Relaxed structures: P4/nmm LaCuOSe(102) on Pm-3m BaSnO3(110)

1 cell of LaCuOSe(102) on 2 of BaSnO3(110), with [010] along [001]; the film is strained by +2.0% and −2.1% in the plane and +0.2% along its normal. The learned potential PET-MAD placed the film on the substrate, for up to three pairs of terminations. DFT then relaxed up to 6 Å on each side of the interface, with the rest of the substrate held and the rest of the film rigid, and the same atoms of each slab alone.

The interface (14 Ba, 14 Cu, 14 La, 56 O, 14 Se and 14 Sn atoms), relaxed in r2SCAN+rVV10:
126
Lattice="4.1233 0 0 0 11.6624 0 0 0 53.76" pbc="T T F"
O 2.063 4.471 6.566
O 2.063 10.302 6.566
Ba 0.001 5.684 7.574
Ba 0.001 11.515 7.574
O 0.001 2.621 7.718
O 0.001 8.452 7.718
Sn 2.063 2.974 7.815
Sn 2.063 8.805 7.815
O 2.062 1.304 9.013
O 2.062 7.136 9.013
O 2.058 4.23 9.386
O 2.058 10.061 9.386
O 4.123 0.017 10.645
Sn 2.061 5.826 10.649
O 4.123 5.848 10.645
Sn 2.061 11.657 10.649
Ba 4.121 2.889 10.696
Ba 4.121 8.72 10.696
O 2.062 1.458 12.118
O 2.062 4.373 12.118
O 2.062 7.289 12.118
O 2.062 10.205 12.118
Ba 0 0 13.576
O 0 2.916 13.576
Sn 2.062 2.916 13.576
Ba 0 5.831 13.576
O 0 8.747 13.576
Sn 2.062 8.747 13.576
O 2.062 1.458 15.034
O 2.062 4.373 15.034
O 2.062 7.289 15.034
O 2.062 10.205 15.034
O 0 0 16.491
Sn 2.062 0 16.491
Ba 0 2.916 16.491
O 0 5.831 16.491
Sn 2.062 5.831 16.491
Ba 0 8.747 16.491
O 2.062 1.458 17.949
O 2.062 4.373 17.949
O 2.062 7.289 17.949
O 2.062 10.205 17.949
Ba 0 0 19.407
O 0 2.916 19.407
Sn 2.062 2.916 19.407
Ba 0 5.831 19.407
O 0 8.747 19.407
Sn 2.062 8.747 19.407
O 2.062 1.458 20.865
O 2.062 4.373 20.865
O 2.062 7.289 20.865
O 2.062 10.205 20.865
Sn 2.062 0.016 22.338
Ba 0 2.9 22.348
O 0 5.84 22.293
Sn 2.062 5.801 22.306
Ba 0 8.724 22.272
O 0 11.657 22.367
O 2.062 4.271 23.666
O 2.062 7.205 23.817
O 2.062 10.232 23.816
O 2.062 1.337 23.958
O 0 8.638 25.102
Sn 2.062 8.722 25.125
Ba 0 11.649 25.249
O 0 2.744 25.281
Sn 2.062 3.062 25.322
Ba 0 5.795 25.257
O 2.062 4.747 26.441
O 2.062 9.51 26.89
O 0 6.641 27.766
La 0 8.86 28.427
Cu 0.002 1.004 28.591
La 2.062 5.705 28.605
Se 0.001 3.32 28.652
Se 2.063 11.587 28.9
O 2.062 7.927 29.374
Cu 2.063 2.309 29.67
O 0 9.351 30.844
Cu 0 3.503 31.065
Se 0 5.911 31.462
La 2.062 8.431 31.625
La 0 11.547 31.632
Se 2.062 2.464 32.1
O 2.062 10.667 32.439
Cu 2.062 4.909 32.47
Cu 0.001 6.169 33.939
O 0 0.346 33.951
Se 0 8.592 34.437
La 0.002 2.589 34.597
La 2.061 11.127 34.775
Se 2.062 5.132 34.942
O 2.063 1.714 35.422
Cu 2.062 7.557 35.44
O 0 3.032 36.926
Cu 0.001 8.855 36.915
Se 0 11.278 37.412
La 0.002 5.276 37.573
La 2.061 2.151 37.75
Se 2.062 7.818 37.917
O 2.063 4.4 38.397
Cu 2.062 10.243 38.415
O 0 5.718 39.902
Cu 0.001 11.541 39.89
Se 0 2.302 40.388
La 0.002 7.962 40.548
La 2.061 4.838 40.726
Se 2.062 10.504 40.892
Cu 2.062 1.267 41.39
O 2.063 7.086 41.372
Cu 0.005 2.64 42.872
O 0 8.47 42.855
Se 0.002 5.056 43.345
La 0.001 10.743 43.438
La 2.06 7.582 43.67
Se 2.065 1.625 43.852
O 2.063 9.868 44.284
Cu 2.067 4.062 44.439
Cu 0 5.238 45.811
O 0 11.198 45.787
La 4.121 1.762 46.502
Se 4.122 7.79 46.493
La 2.06 10.335 46.535
Cu 2.061 6.575 46.734
Se 2.058 4.205 46.898
O 2.065 0.866 47.227

The strained slab of P4/nmm LaCuOSe(102) alone (14 Cu, 14 La, 14 O and 14 Se atoms), relaxed in r2SCAN+rVV10:
56
Lattice="4.1233 0 0 0 11.6624 0 0 0 33.6" pbc="T T F"
O 4.121 6.608 7.192
Se 4.119 3.243 7.535
Cu 4.121 0.886 7.732
La 2.057 5.699 7.925
La 4.12 8.798 7.902
Se 2.059 11.342 7.971
Cu 2.058 2.242 8.639
O 2.059 7.927 8.638
Cu 4.122 3.404 9.984
O 4.121 9.251 10.156
Se 4.121 5.848 10.595
La 4.121 11.548 10.772
La 2.059 8.374 10.999
Se 2.06 2.418 11.118
Cu 2.059 4.833 11.59
O 2.059 10.649 11.597
O 4.121 0.368 13.084
Cu 4.122 6.191 13.072
Se 4.121 8.614 13.57
La 4.123 2.611 13.73
La 2.059 11.149 13.908
Se 2.059 5.154 14.074
O 2.061 1.736 14.554
Cu 2.06 7.579 14.572
Cu 4.122 8.877 16.047
O 4.121 3.054 16.059
Se 4.121 11.3 16.545
La 4.123 5.298 16.706
La 2.059 2.173 16.883
Se 2.059 7.84 17.05
O 2.061 4.422 17.53
Cu 2.06 10.265 17.548
O 4.121 5.74 19.035
Cu 4.122 11.564 19.023
Se 4.121 2.324 19.521
La 4.123 7.984 19.681
La 2.059 4.859 19.858
Se 2.059 10.526 20.025
Cu 2.06 1.289 20.523
O 2.061 7.108 20.505
Cu 0.003 2.662 22.004
O 4.121 8.492 21.988
Se 0 5.078 22.478
La 4.122 10.765 22.57
La 2.058 7.604 22.803
Se 2.062 1.647 22.985
O 2.06 9.89 23.417
Cu 2.065 4.084 23.572
Cu 4.121 5.26 24.944
O 4.121 11.22 24.919
La 4.118 1.784 25.635
Se 4.119 7.812 25.626
La 2.057 10.357 25.668
Cu 2.058 6.597 25.867
Se 2.055 4.227 26.03
O 2.063 0.888 26.359
